Relaxed structures from a DFT study of Ti on Te's site in free-standing monolayer 2H-MoTe2

They can include metastable forms and reference structures, such as a clean host or a free molecule. Learned potentials proposed many of the starting structures, and made any amorphous part.

A slab (Mo36Te71Ti, charge +2, net moment 2 μB), relaxed in r2SCAN+rVV10:
108
Lattice="21.2375 0 0 -10.6187 18.3922 0 0 0 20" pbc="T T F"
Te 0.004 2.046 8.023
Te 17.679 2.033 8.249
Te -1.775 5.143 8.227
Te -8.822 17.35 8.229
Te 8.829 17.359 8.248
Te 3.522 2.054 8.289
Te 1.77 5.089 8.286
Te 15.919 5.111 8.336
Te -3.553 8.175 8.344
Te 0.003 8.193 8.326
Te -1.774 11.243 8.348
Te -7.086 14.293 8.345
Te -3.539 14.3 8.348
Te 10.616 14.296 8.337
Te -5.291 17.364 8.325
Te 5.288 17.358 8.325
Te 7.07 2.054 8.358
Te 10.614 2.052 8.376
Te 14.156 2.053 8.357
Te 5.309 5.109 8.351
Te 8.844 5.11 8.376
Te 12.378 5.112 8.371
Te 3.545 8.161 8.358
Te 7.078 8.17 8.376
Te 10.613 8.171 8.378
Te 14.147 8.172 8.365
Te -5.317 11.236 8.367
Te 1.774 11.241 8.356
Te 5.314 11.231 8.377
Te 8.847 11.229 8.372
Te 12.38 11.231 8.366
Te 0.002 14.306 8.364
Te 3.541 14.297 8.359
Te 7.087 14.298 8.358
Te -1.766 17.373 8.357
Te 1.763 17.375 8.359
Mo 0.021 0.139 9.945
Mo -1.637 3.017 9.945
Mo 1.584 2.962 10.021
Mo 3.495 0.006 10.065
Mo 7.07 0.006 10.144
Mo 14.171 0.003 10.144
Mo 17.722 0.013 10.066
Mo 5.256 3.064 10.131
Mo 15.98 3.067 10.117
Mo -3.509 6.091 10.107
Mo -0.016 6.087 10.064
Mo 3.509 6.085 10.131
Mo -1.775 9.186 10.134
Mo 1.771 9.185 10.143
Mo -5.321 15.328 10.135
Mo 5.318 15.337 10.144
Mo -8.869 15.372 10.109
Mo 8.877 15.371 10.118
Mo 10.616 0.002 10.163
Mo 8.831 3.068 10.17
Mo 12.398 3.072 10.167
Mo 7.067 6.124 10.17
Mo 10.613 6.131 10.178
Mo 14.163 6.125 10.159
Mo 5.303 9.179 10.171
Mo 8.846 9.191 10.178
Mo 12.385 9.194 10.172
Mo 15.923 9.182 10.158
Mo -3.538 12.262 10.153
Mo -0.004 12.253 10.153
Mo 3.539 12.258 10.163
Mo 7.09 12.265 10.168
Mo 10.616 12.269 10.16
Mo 14.143 12.264 10.159
Mo -1.779 15.327 10.153
Mo 1.78 15.332 10.157
Ti -0.227 1.913 11.774
Te 3.388 2.027 11.871
Te 7.028 2.044 11.944
Te 17.852 2.04 11.861
Te 14.207 2.051 11.934
Te -1.698 4.99 11.858
Te 1.679 4.987 11.873
Te 5.274 5.089 11.947
Te 15.961 5.097 11.927
Te -3.524 8.131 11.927
Te -0.006 8.122 11.902
Te 3.514 8.13 11.944
Te -5.312 11.238 11.948
Te -1.772 11.223 11.946
Te -7.108 14.34 11.928
Te -3.556 14.311 11.946
Te -0.001 14.304 11.945
Te 7.109 14.343 11.935
Te 10.625 14.34 11.929
Te -5.357 17.391 11.903
Te 5.352 17.395 11.914
Te -8.917 17.493 11.858
Te 8.922 17.505 11.862
Te 10.617 2.045 11.96
Te 8.836 5.104 11.973
Te 12.396 5.108 11.968
Te 7.069 8.166 11.973
Te 10.618 8.174 11.977
Te 14.162 8.166 11.964
Te 1.764 11.225 11.951
Te 5.309 11.237 11.96
Te 8.852 11.246 11.969
Te 12.384 11.247 11.964
Te 3.553 14.311 11.953
Te -1.785 17.373 11.951
Te 1.782 17.378 11.952

A slab (Mo36Te71Ti, charge +2), relaxed in r2SCAN+rVV10:
108
Lattice="21.2375 0 0 -10.6187 18.3922 0 0 0 20" pbc="T T F"
Te 0 2.048 8.017
Te -1.787 5.11 8.237
Te 1.783 5.107 8.239
Te -8.785 17.335 8.199
Te 8.785 17.336 8.2
Te 3.511 2.052 8.312
Te 17.726 2.054 8.311
Te -3.555 8.175 8.341
Te -0.001 8.18 8.336
Te 3.554 8.174 8.342
Te -1.776 11.249 8.345
Te 1.775 11.249 8.345
Te 10.619 14.285 8.306
Te -5.281 17.371 8.327
Te 5.28 17.371 8.327
Te 7.067 2.063 8.373
Te 10.618 2.058 8.394
Te 14.17 2.063 8.374
Te 5.312 5.11 8.359
Te 8.849 5.11 8.39
Te 12.388 5.11 8.389
Te 15.924 5.111 8.358
Te 7.088 8.169 8.371
Te 10.618 8.163 8.381
Te 14.148 8.169 8.371
Te -5.314 11.233 8.366
Te 5.313 11.233 8.366
Te 8.85 11.226 8.363
Te 12.387 11.225 8.362
Te -7.082 14.296 8.353
Te -3.536 14.307 8.353
Te -0.001 14.314 8.366
Te 3.535 14.307 8.354
Te 7.081 14.297 8.353
Te -1.768 17.387 8.377
Te 1.767 17.387 8.376
Mo 0.001 0.068 9.872
Mo -1.542 3.049 10.003
Mo 1.542 3.045 10.005
Mo -0.002 6.024 10.048
Mo 5.253 3.069 10.144
Mo 15.986 3.072 10.144
Mo -3.488 6.097 10.119
Mo 3.486 6.096 10.119
Mo -1.787 9.193 10.13
Mo 1.786 9.192 10.13
Mo 0 12.252 10.149
Mo 10.619 12.274 10.147
Mo -5.313 15.342 10.139
Mo 5.314 15.344 10.139
Mo 8.901 15.37 10.094
Mo 12.336 15.372 10.094
Mo -7.113 18.381 10.073
Mo 7.111 18.383 10.072
Mo 7.056 0.017 10.159
Mo 10.619 0.01 10.18
Mo 14.181 0.016 10.159
Mo 8.831 3.071 10.187
Mo 12.405 3.073 10.187
Mo 7.066 6.134 10.175
Mo 10.619 6.131 10.189
Mo 14.171 6.134 10.175
Mo 5.31 9.178 10.162
Mo 8.852 9.193 10.174
Mo 12.384 9.193 10.174
Mo 15.927 9.179 10.161
Mo -3.541 12.265 10.154
Mo 3.54 12.264 10.154
Mo 7.089 12.259 10.156
Mo 14.146 12.258 10.156
Mo -1.778 15.332 10.161
Mo 1.777 15.333 10.161
Ti -0.002 1.678 11.747
Te 8.925 17.485 11.849
Te 3.341 2.036 11.864
Te 17.897 2.037 11.863
Te -1.69 5.01 11.891
Te 1.687 5.008 11.891
Te 5.262 5.104 11.942
Te 15.974 5.106 11.943
Te -3.519 8.143 11.937
Te -0.001 8.107 11.868
Te 3.518 8.142 11.937
Te -5.311 11.24 11.95
Te -1.77 11.227 11.943
Te 1.769 11.227 11.943
Te -7.121 14.344 11.91
Te -0.001 14.3 11.948
Te 3.555 14.312 11.95
Te 7.12 14.345 11.91
Te 10.619 14.332 11.924
Te -5.355 17.391 11.923
Te 5.354 17.391 11.924
Te -8.927 17.485 11.851
Te 7.021 2.054 11.961
Te 10.618 2.05 11.979
Te 14.216 2.054 11.96
Te 8.834 5.113 11.982
Te 12.403 5.113 11.983
Te 7.073 8.176 11.973
Te 10.618 8.178 11.981
Te 14.163 8.176 11.972
Te 5.31 11.239 11.95
Te 8.854 11.251 11.958
Te 12.382 11.25 11.959
Te -3.556 14.311 11.951
Te -1.788 17.379 11.96
Te 1.787 17.379 11.96

A slab (Mo36Te71Ti, charge +2, net moment 2 μB), relaxed in r2SCAN+rVV10:
108
Lattice="21.2375 0 0 -10.6187 18.3922 0 0 0 20" pbc="T T F"
Te 17.615 2.027 8.092
Te -1.777 5.214 8.103
Te -8.76 17.31 8.104
Te 8.797 17.305 8.093
Te 3.533 2.049 8.217
Te 1.773 5.096 8.217
Te -3.553 8.215 8.243
Te -7.048 14.27 8.242
Te 10.612 2.048 8.314
Te 7.073 2.052 8.293
Te 14.138 2.051 8.275
Te 5.291 5.096 8.327
Te 8.838 5.104 8.304
Te 12.37 5.107 8.286
Te 15.929 5.105 8.296
Te 0.015 8.178 8.302
Te 3.546 8.16 8.293
Te 7.071 8.163 8.304
Te 10.608 8.166 8.302
Te 14.148 8.172 8.274
Te -5.3 11.242 8.279
Te 1.783 11.243 8.291
Te 5.311 11.228 8.312
Te 8.841 11.221 8.284
Te 12.383 11.227 8.274
Te -1.755 11.253 8.27
Te -3.518 14.306 8.27
Te 0.017 14.312 8.3
Te 3.547 14.301 8.289
Te 7.078 14.28 8.275
Te 10.618 14.305 8.292
Te -5.295 17.378 8.299
Te -1.757 17.376 8.291
Te 1.773 17.375 8.29
Te 5.326 17.378 8.319
Te -0.071 2.003 8.427
Mo 19.199 3.207 9.886
Mo 10.611 18.091 9.887
Mo 3.465 0.02 10.029
Mo 17.828 0.073 10.017
Mo 15.974 2.997 10.049
Mo 1.817 3.09 10.033
Mo -0.018 6.049 10.031
Mo -3.484 6.166 10.024
Mo -8.79 15.352 10.022
Mo 8.818 15.396 10.048
Mo 7.097 0.018 10.088
Mo 14.153 0.029 10.082
Mo 5.267 3.018 10.091
Mo 8.829 3.067 10.106
Mo 12.399 3.077 10.097
Mo 3.478 6.112 10.092
Mo 7.078 6.128 10.108
Mo 10.611 6.122 10.1
Mo 14.138 6.132 10.074
Mo -1.793 9.206 10.062
Mo 1.797 9.198 10.088
Mo 5.303 9.175 10.106
Mo 8.839 9.19 10.099
Mo 12.391 9.194 10.083
Mo 15.924 9.193 10.069
Mo 10.611 12.242 10.072
Mo -3.522 12.268 10.074
Mo 0.006 12.257 10.087
Mo 3.541 12.266 10.099
Mo 7.097 12.259 10.095
Mo 14.155 12.256 10.068
Mo -5.309 15.299 10.061
Mo -1.768 15.33 10.086
Mo 1.794 15.337 10.094
Mo 5.334 15.304 10.081
Mo 0.007 18.388 10.099
Ti -0.496 1.759 11.31
Te -1.769 5.074 11.839
Te 15.964 5.103 11.804
Te -0.01 8.136 11.822
Te 10.634 14.336 11.805
Te -8.876 17.384 11.837
Te -5.344 17.376 11.822
Te 5.381 17.409 11.808
Te 3.455 2.009 11.881
Te 7.056 2.039 11.901
Te 10.621 2.046 11.89
Te 17.788 2.043 11.895
Te 14.186 2.056 11.883
Te 1.699 5.046 11.884
Te 5.276 5.087 11.872
Te 8.844 5.105 11.908
Te 12.394 5.114 11.898
Te -3.539 8.171 11.863
Te 3.526 8.152 11.901
Te 7.075 8.169 11.908
Te 10.622 8.175 11.889
Te 14.163 8.171 11.878
Te -5.304 11.241 11.863
Te -1.767 11.234 11.878
Te 1.771 11.237 11.893
Te 5.315 11.238 11.89
Te 8.858 11.239 11.896
Te 12.389 11.242 11.876
Te -7.08 14.304 11.861
Te -3.541 14.306 11.877
Te 0.01 14.308 11.879
Te 3.56 14.315 11.895
Te 7.106 14.319 11.881
Te -1.769 17.368 11.893
Te 1.791 17.378 11.895
Te 8.896 17.445 11.895

A slab (Mo36Te71Ti), relaxed in r2SCAN+rVV10:
108
Lattice="21.2375 0 0 -10.6187 18.3922 0 0 0 20" pbc="T T F"
Te 3.598 2.024 8.123
Te 17.637 2.024 8.128
Te -1.788 5.17 8.125
Te 1.782 5.171 8.122
Te -8.804 17.324 8.127
Te 8.8 17.325 8.129
Te 7.102 2.04 8.244
Te 14.134 2.041 8.249
Te -3.552 8.196 8.246
Te 3.548 8.197 8.243
Te -7.067 14.284 8.249
Te 7.065 14.286 8.25
Te 10.618 2.043 8.299
Te 5.297 5.102 8.295
Te 8.85 5.109 8.266
Te 12.386 5.108 8.269
Te 15.936 5.101 8.302
Te -0.003 8.18 8.293
Te 7.079 8.176 8.267
Te 10.617 8.174 8.3
Te 14.155 8.175 8.27
Te -5.311 11.24 8.3
Te -1.772 11.248 8.262
Te 1.768 11.249 8.261
Te 5.308 11.241 8.299
Te 8.848 11.238 8.271
Te 12.387 11.237 8.271
Te -3.534 14.301 8.263
Te -0.001 14.305 8.296
Te 3.533 14.302 8.264
Te 10.617 14.316 8.305
Te -5.308 17.366 8.296
Te -1.764 17.366 8.262
Te 1.763 17.366 8.264
Te 5.305 17.368 8.301
Te -0.004 2.04 8.38
Mo 1.938 3.164 9.914
Mo 19.295 3.164 9.919
Mo 10.617 18.19 9.92
Mo 3.454 0.049 10.001
Mo 17.782 0.048 10.006
Mo 5.295 2.99 10.029
Mo 15.94 2.989 10.036
Mo -0.002 6.036 9.999
Mo -3.471 6.158 10.034
Mo 3.468 6.158 10.028
Mo -8.791 15.374 10.037
Mo 8.788 15.375 10.039
Mo 7.107 0.022 10.057
Mo 14.127 0.023 10.061
Mo 8.825 3.075 10.07
Mo 12.409 3.075 10.073
Mo 7.096 6.141 10.062
Mo 10.617 6.108 10.075
Mo 14.139 6.14 10.067
Mo -1.806 9.211 10.057
Mo 1.802 9.211 10.055
Mo 5.305 9.172 10.07
Mo 8.828 9.206 10.075
Mo 12.405 9.206 10.077
Mo 15.929 9.172 10.073
Mo -0.001 12.239 10.071
Mo 10.617 12.239 10.069
Mo -3.52 12.273 10.073
Mo 3.517 12.273 10.073
Mo 7.097 12.275 10.074
Mo 14.138 12.275 10.074
Mo -5.315 15.289 10.06
Mo -1.79 15.338 10.071
Mo 1.788 15.338 10.072
Mo 5.314 15.289 10.062
Mo -0.002 18.368 10.073
Ti -0.001 2.039 11.248
Te 3.465 2.041 11.836
Te 10.616 2.043 11.847
Te 17.771 2.04 11.842
Te 1.729 5.049 11.833
Te -1.731 5.052 11.836
Te 5.272 5.089 11.789
Te 15.962 5.089 11.795
Te -0.002 8.126 11.784
Te -5.31 11.239 11.849
Te 5.307 11.238 11.848
Te -0.002 14.304 11.847
Te 10.618 14.345 11.797
Te -8.88 17.434 11.84
Te -5.353 17.395 11.786
Te 5.35 17.394 11.79
Te 8.88 17.434 11.843
Te 7.058 2.043 11.866
Te 14.174 2.043 11.871
Te 8.838 5.107 11.874
Te 12.394 5.107 11.876
Te -3.531 8.16 11.868
Te 3.527 8.158 11.865
Te 7.071 8.167 11.874
Te 10.616 8.173 11.853
Te 14.162 8.167 11.877
Te -1.769 11.232 11.873
Te 1.766 11.231 11.872
Te 8.85 11.245 11.878
Te 12.385 11.245 11.878
Te -7.087 14.319 11.871
Te -3.546 14.31 11.874
Te 3.543 14.309 11.875
Te 7.085 14.319 11.873
Te -1.78 17.373 11.873
Te 1.775 17.372 11.875

A slab (Mo36Te71Ti, net moment 2 μB), relaxed in r2SCAN+rVV10:
108
Lattice="21.2375 0 0 -10.6187 18.3922 0 0 0 20" pbc="T T F"
Te 17.393 2.012 7.931
Te 0.305 2.05 7.873
Te -8.664 17.296 7.923
Te 3.752 2.019 8
Te 5.135 17.276 8.031
Te 10.625 14.346 8.141
Te -5.197 17.334 8.133
Te 8.86 17.47 8.074
Te 14.06 2.048 8.174
Te 7.157 2.053 8.186
Te 10.605 2.051 8.205
Te 5.311 5.132 8.232
Te 8.847 5.136 8.233
Te 12.367 5.135 8.246
Te 15.908 5.186 8.217
Te -0.029 8.13 8.247
Te 10.603 8.201 8.235
Te -5.299 11.22 8.215
Te 1.759 11.193 8.247
Te 5.307 11.228 8.231
Te 8.842 11.266 8.228
Te 12.378 11.254 8.21
Te -7.045 14.272 8.165
Te -3.505 14.26 8.19
Te -0.004 14.258 8.206
Te 3.509 14.257 8.209
Te 7.073 14.329 8.172
Te -1.738 17.341 8.181
Te 1.712 17.345 8.19
Te 1.75 5.133 8.259
Te -3.527 8.119 8.305
Te 3.532 8.152 8.266
Te 7.07 8.189 8.253
Te 14.144 8.203 8.251
Te -1.77 11.187 8.26
Te -1.804 4.775 8.629
Mo 19.493 1.529 9.552
Mo 0.384 0.049 9.696
Mo 3.6 0.011 9.849
Mo 2.018 2.895 9.818
Mo 6.765 18.363 9.82
Mo 15.808 3.14 9.944
Mo -8.825 15.405 9.9
Mo 8.869 15.421 9.896
Mo 10.599 0.001 9.997
Mo 5.35 3.031 9.965
Mo 8.868 3.078 10.016
Mo 12.349 3.054 10.014
Mo 3.534 6.095 10.042
Mo 7.078 6.131 10.036
Mo 10.597 6.162 10.034
Mo 14.139 6.153 10.039
Mo -5.318 9.224 10.045
Mo 8.845 9.227 10.033
Mo 12.362 9.233 10.03
Mo -0.003 12.246 10.032
Mo 3.54 12.238 10.023
Mo -7.078 12.268 9.993
Mo -3.548 12.252 10.02
Mo 7.07 12.312 10.003
Mo 10.625 12.338 9.986
Mo -5.281 15.315 9.951
Mo -1.76 15.309 9.995
Mo 1.746 15.31 9.996
Mo 5.291 15.358 9.957
Mo -3.489 18.386 9.964
Mo 3.513 18.355 9.951
Mo 17.599 6.111 10.133
Mo -0.04 6.195 10.117
Mo -1.75 9.163 10.082
Mo 1.75 9.16 10.053
Mo 5.302 9.203 10.05
Ti -0.523 3.364 10.698
Te 17.781 2.17 11.549
Te 8.948 17.715 11.453
Te 3.591 1.958 11.749
Te -7.095 14.357 11.733
Te 7.124 14.422 11.738
Te 10.621 14.446 11.721
Te -5.295 17.373 11.709
Te -8.788 17.485 11.703
Te 7.1 2.023 11.781
Te 10.61 2.031 11.818
Te 14.146 2.015 11.766
Te 1.727 4.879 11.772
Te 5.313 5.058 11.807
Te 8.847 5.113 11.829
Te 12.359 5.11 11.814
Te 3.533 8.137 11.841
Te 7.081 8.185 11.832
Te 10.606 8.208 11.833
Te 14.131 8.206 11.826
Te -1.78 11.243 11.832
Te 1.774 11.23 11.827
Te -5.33 11.272 11.823
Te 5.326 11.269 11.823
Te 8.856 11.312 11.791
Te 12.371 11.302 11.798
Te -3.546 14.313 11.787
Te -0.003 14.3 11.81
Te 3.548 14.314 11.776
Te -1.768 17.355 11.791
Te 1.755 17.365 11.776
Te 5.264 17.374 11.79
Te 15.838 5.083 11.863
Te -3.58 8.202 11.871
Te 0.02 8.195 11.915
Te -1.809 5.278 12.127

A slab (Mo36Te71Ti), relaxed in r2SCAN+rVV10:
108
Lattice="21.2375 0 0 -10.6187 18.3922 0 0 0 20" pbc="T T F"
Te -0.005 2.041 8.049
Te 3.562 2.02 8.231
Te 17.667 2.02 8.233
Te -1.769 5.141 8.233
Te 1.76 5.14 8.232
Te -8.821 17.355 8.233
Te 8.812 17.355 8.233
Te 7.077 2.045 8.339
Te 14.152 2.045 8.34
Te 5.303 5.105 8.322
Te 15.926 5.105 8.324
Te -3.548 8.172 8.339
Te -0.005 8.206 8.303
Te 3.539 8.172 8.339
Te -1.778 11.245 8.344
Te 1.769 11.245 8.344
Te -7.086 14.299 8.339
Te -3.539 14.296 8.344
Te -0.004 14.303 8.349
Te 3.53 14.296 8.345
Te 7.077 14.299 8.34
Te 10.614 14.305 8.324
Te -5.284 17.35 8.302
Te -1.765 17.367 8.343
Te 1.757 17.367 8.344
Te 5.276 17.351 8.305
Te 10.615 2.045 8.356
Te 8.845 5.108 8.357
Te 12.384 5.108 8.357
Te 7.076 8.172 8.357
Te 10.614 8.172 8.362
Te 14.153 8.171 8.357
Te -5.317 11.235 8.355
Te 5.309 11.236 8.356
Te 8.845 11.236 8.357
Te 12.383 11.236 8.357
Mo -0.005 0.108 9.945
Mo -1.678 3.008 9.945
Mo 1.669 3.006 9.945
Mo 3.536 -0.001 10.048
Mo -0.004 6.128 10.048
Mo 7.076 18.39 10.05
Mo 10.615 -0.001 10.145
Mo 5.26 3.058 10.097
Mo 8.837 3.063 10.146
Mo 12.392 3.063 10.147
Mo 15.968 3.057 10.098
Mo -3.518 6.094 10.098
Mo 3.509 6.092 10.097
Mo 7.061 6.12 10.142
Mo 14.166 6.121 10.143
Mo -1.769 9.189 10.124
Mo 1.76 9.19 10.124
Mo 5.301 9.187 10.147
Mo 15.928 9.187 10.147
Mo -3.546 12.258 10.145
Mo -0.004 12.257 10.141
Mo 3.537 12.258 10.145
Mo 7.079 12.266 10.147
Mo 10.614 12.273 10.143
Mo 14.151 12.266 10.147
Mo -5.316 15.331 10.123
Mo -1.775 15.325 10.141
Mo 1.767 15.325 10.142
Mo 5.306 15.331 10.125
Mo -8.87 15.364 10.098
Mo 8.862 15.365 10.099
Mo -3.55 18.386 10.123
Mo 3.541 18.387 10.125
Mo 10.614 6.129 10.155
Mo 8.845 9.193 10.155
Mo 12.384 9.194 10.156
Ti -0.002 2.042 11.66
Te 3.397 2.028 11.834
Te 17.833 2.029 11.835
Te -1.693 4.994 11.834
Te 1.685 4.993 11.834
Te -8.91 17.494 11.834
Te 8.903 17.495 11.836
Te 7.027 2.043 11.911
Te 10.614 2.042 11.94
Te 14.202 2.044 11.913
Te 5.267 5.085 11.91
Te 8.832 5.102 11.942
Te 12.396 5.103 11.943
Te 15.962 5.085 11.91
Te -3.522 8.13 11.913
Te -0.005 8.135 11.895
Te 3.513 8.129 11.912
Te 7.065 8.163 11.942
Te 14.164 8.163 11.942
Te -5.315 11.237 11.94
Te -1.774 11.225 11.931
Te 1.765 11.225 11.932
Te 5.306 11.237 11.94
Te 8.847 11.249 11.943
Te 12.382 11.25 11.942
Te -7.109 14.342 11.913
Te -3.554 14.309 11.931
Te -0.005 14.302 11.935
Te 3.545 14.309 11.932
Te 7.101 14.343 11.913
Te 10.615 14.346 11.91
Te -5.346 17.386 11.894
Te -1.785 17.374 11.932
Te 1.776 17.373 11.932
Te 5.337 17.386 11.896
Te 10.614 8.172 11.951

A slab (Mo36Te71Ti, charge +1, net moment 1 μB), relaxed in r2SCAN+rVV10:
108
Lattice="21.2375 0 0 -10.6187 18.3922 0 0 0 20" pbc="T T F"
Te 0.002 2.045 8.036
Te -1.775 5.152 8.216
Te -8.806 17.343 8.213
Te 8.815 17.353 8.236
Te 17.681 2.031 8.252
Te 3.519 2.054 8.285
Te 1.77 5.09 8.276
Te 5.304 5.106 8.344
Te 15.921 5.108 8.33
Te -3.55 8.177 8.338
Te 0.004 8.196 8.313
Te 3.544 8.163 8.348
Te -1.771 11.248 8.342
Te -7.081 14.296 8.339
Te -3.533 14.302 8.343
Te 10.615 14.297 8.323
Te -5.286 17.365 8.314
Te 5.287 17.361 8.323
Te 7.071 2.054 8.352
Te 10.616 2.052 8.371
Te 14.162 2.055 8.36
Te 8.843 5.109 8.372
Te 12.382 5.109 8.368
Te 7.077 8.169 8.369
Te 10.612 8.169 8.369
Te 14.149 8.172 8.359
Te -5.315 11.237 8.353
Te 1.778 11.244 8.352
Te 5.313 11.232 8.366
Te 8.846 11.232 8.363
Te 12.383 11.232 8.358
Te 0.005 14.31 8.356
Te 3.542 14.302 8.357
Te 7.087 14.3 8.355
Te -1.763 17.378 8.357
Te 1.768 17.377 8.36
Mo 0.019 0.101 9.923
Mo -1.647 3.037 9.939
Mo 1.589 2.978 10.015
Mo 7.065 0.007 10.137
Mo 14.177 0.006 10.144
Mo 17.715 0.007 10.067
Mo 5.26 3.061 10.123
Mo 15.985 3.073 10.117
Mo -3.514 6.092 10.099
Mo -0.016 6.097 10.053
Mo 3.506 6.091 10.12
Mo -1.769 9.19 10.123
Mo 1.769 9.183 10.133
Mo 15.926 9.188 10.147
Mo -3.542 12.261 10.143
Mo 0 12.258 10.145
Mo 10.617 12.272 10.148
Mo 14.15 12.263 10.146
Mo -5.313 15.334 10.125
Mo -1.773 15.329 10.147
Mo 5.32 15.341 10.141
Mo 8.883 15.369 10.109
Mo 12.362 15.367 10.096
Mo -7.111 18.39 10.056
Mo 10.621 0.006 10.159
Mo 8.833 3.066 10.164
Mo 12.395 3.07 10.164
Mo 7.062 6.122 10.161
Mo 10.615 6.13 10.169
Mo 14.167 6.125 10.152
Mo 5.302 9.182 10.16
Mo 8.847 9.193 10.166
Mo 12.382 9.192 10.16
Mo 3.545 12.261 10.155
Mo 7.085 12.262 10.158
Mo 1.776 15.331 10.153
Ti -0.275 1.844 11.741
Te -1.699 5.002 11.847
Te -8.913 17.487 11.842
Te 3.386 2.025 11.857
Te 7.028 2.045 11.937
Te 17.856 2.04 11.86
Te 14.209 2.056 11.929
Te 1.676 4.995 11.863
Te 5.267 5.088 11.935
Te 15.964 5.102 11.924
Te -3.521 8.136 11.912
Te -0.005 8.126 11.892
Te 3.514 8.132 11.932
Te 14.164 8.17 11.95
Te -5.311 11.239 11.939
Te -1.771 11.226 11.932
Te 1.767 11.225 11.938
Te 12.386 11.248 11.948
Te -7.107 14.342 11.91
Te -3.553 14.311 11.934
Te -0.001 14.304 11.941
Te 3.554 14.312 11.944
Te 7.114 14.341 11.922
Te 10.627 14.337 11.92
Te -5.353 17.39 11.899
Te -1.785 17.376 11.941
Te 1.784 17.379 11.946
Te 5.35 17.393 11.916
Te 8.919 17.495 11.857
Te 10.616 2.047 11.956
Te 8.835 5.105 11.961
Te 12.398 5.11 11.958
Te 7.068 8.166 11.959
Te 10.617 8.174 11.964
Te 5.31 11.235 11.952
Te 8.853 11.248 11.955

A slab (Mo36Te71Ti, charge +1, net moment 1 μB), relaxed in r2SCAN+rVV10:
108
Lattice="21.2375 0 0 -10.6187 18.3922 0 0 0 20" pbc="T T F"
Te 17.618 2.031 8.093
Te -1.775 5.218 8.105
Te -8.758 17.311 8.108
Te 8.798 17.308 8.095
Te 3.534 2.055 8.218
Te 1.777 5.1 8.217
Te -3.552 8.219 8.237
Te -7.048 14.273 8.239
Te 10.608 2.049 8.319
Te 7.073 2.054 8.29
Te 14.135 2.053 8.268
Te 5.291 5.099 8.331
Te 8.836 5.108 8.3
Te 12.371 5.109 8.278
Te 15.927 5.108 8.297
Te 0.013 8.182 8.305
Te 3.546 8.164 8.29
Te 7.072 8.164 8.3
Te 10.606 8.167 8.309
Te 14.147 8.175 8.27
Te -5.304 11.244 8.288
Te 1.782 11.244 8.286
Te 5.309 11.229 8.32
Te 8.84 11.225 8.28
Te 12.383 11.23 8.271
Te -1.757 11.256 8.267
Te -3.52 14.309 8.268
Te 0.013 14.313 8.308
Te 3.545 14.304 8.283
Te 7.076 14.281 8.269
Te 10.617 14.305 8.299
Te -5.297 17.378 8.306
Te -1.761 17.38 8.286
Te 1.772 17.375 8.282
Te 5.325 17.379 8.32
Te -0.066 2.006 8.411
Mo 19.214 3.206 9.883
Mo 10.613 18.104 9.886
Mo 3.463 0.029 10.028
Mo 17.829 0.076 10.013
Mo 15.969 2.994 10.043
Mo 1.808 3.091 10.032
Mo -0.013 6.049 10.027
Mo -3.486 6.176 10.021
Mo -8.784 15.35 10.023
Mo 8.808 15.398 10.046
Mo 7.1 0.022 10.086
Mo 14.146 0.034 10.076
Mo 5.273 3.018 10.09
Mo 8.822 3.076 10.103
Mo 12.404 3.083 10.09
Mo 3.479 6.123 10.09
Mo 7.082 6.133 10.106
Mo 10.614 6.112 10.096
Mo 14.131 6.138 10.069
Mo -1.801 9.214 10.059
Mo 1.799 9.204 10.086
Mo 5.305 9.168 10.103
Mo 8.83 9.201 10.097
Mo 12.397 9.201 10.08
Mo 15.926 9.182 10.066
Mo 0.008 12.247 10.084
Mo 10.611 12.235 10.071
Mo -3.518 12.274 10.072
Mo 3.531 12.276 10.095
Mo 7.102 12.266 10.092
Mo 14.145 12.267 10.067
Mo -5.31 15.292 10.061
Mo -1.779 15.341 10.084
Mo 1.8 15.344 10.089
Mo 5.332 15.3 10.076
Mo 0.008 18.378 10.094
Ti -0.459 1.781 11.294
Te -1.77 5.081 11.83
Te 15.961 5.105 11.794
Te -0.012 8.139 11.812
Te -5.307 11.24 11.849
Te 10.631 14.336 11.797
Te -8.873 17.385 11.832
Te -5.346 17.378 11.814
Te 5.378 17.411 11.797
Te 3.455 2.016 11.877
Te 7.057 2.041 11.9
Te 10.62 2.047 11.875
Te 17.787 2.049 11.884
Te 14.184 2.057 11.878
Te 1.702 5.052 11.879
Te 5.278 5.091 11.864
Te 8.844 5.108 11.906
Te 12.396 5.114 11.894
Te -3.539 8.173 11.863
Te 3.526 8.157 11.899
Te 7.076 8.17 11.907
Te 10.62 8.175 11.874
Te 14.162 8.172 11.875
Te -1.768 11.237 11.876
Te 1.771 11.238 11.892
Te 5.313 11.239 11.876
Te 8.857 11.243 11.896
Te 12.389 11.244 11.876
Te -7.08 14.306 11.865
Te -3.541 14.308 11.877
Te 0.008 14.31 11.864
Te 3.558 14.319 11.892
Te 7.103 14.321 11.879
Te -1.771 17.373 11.892
Te 1.79 17.38 11.892
Te 8.897 17.446 11.885
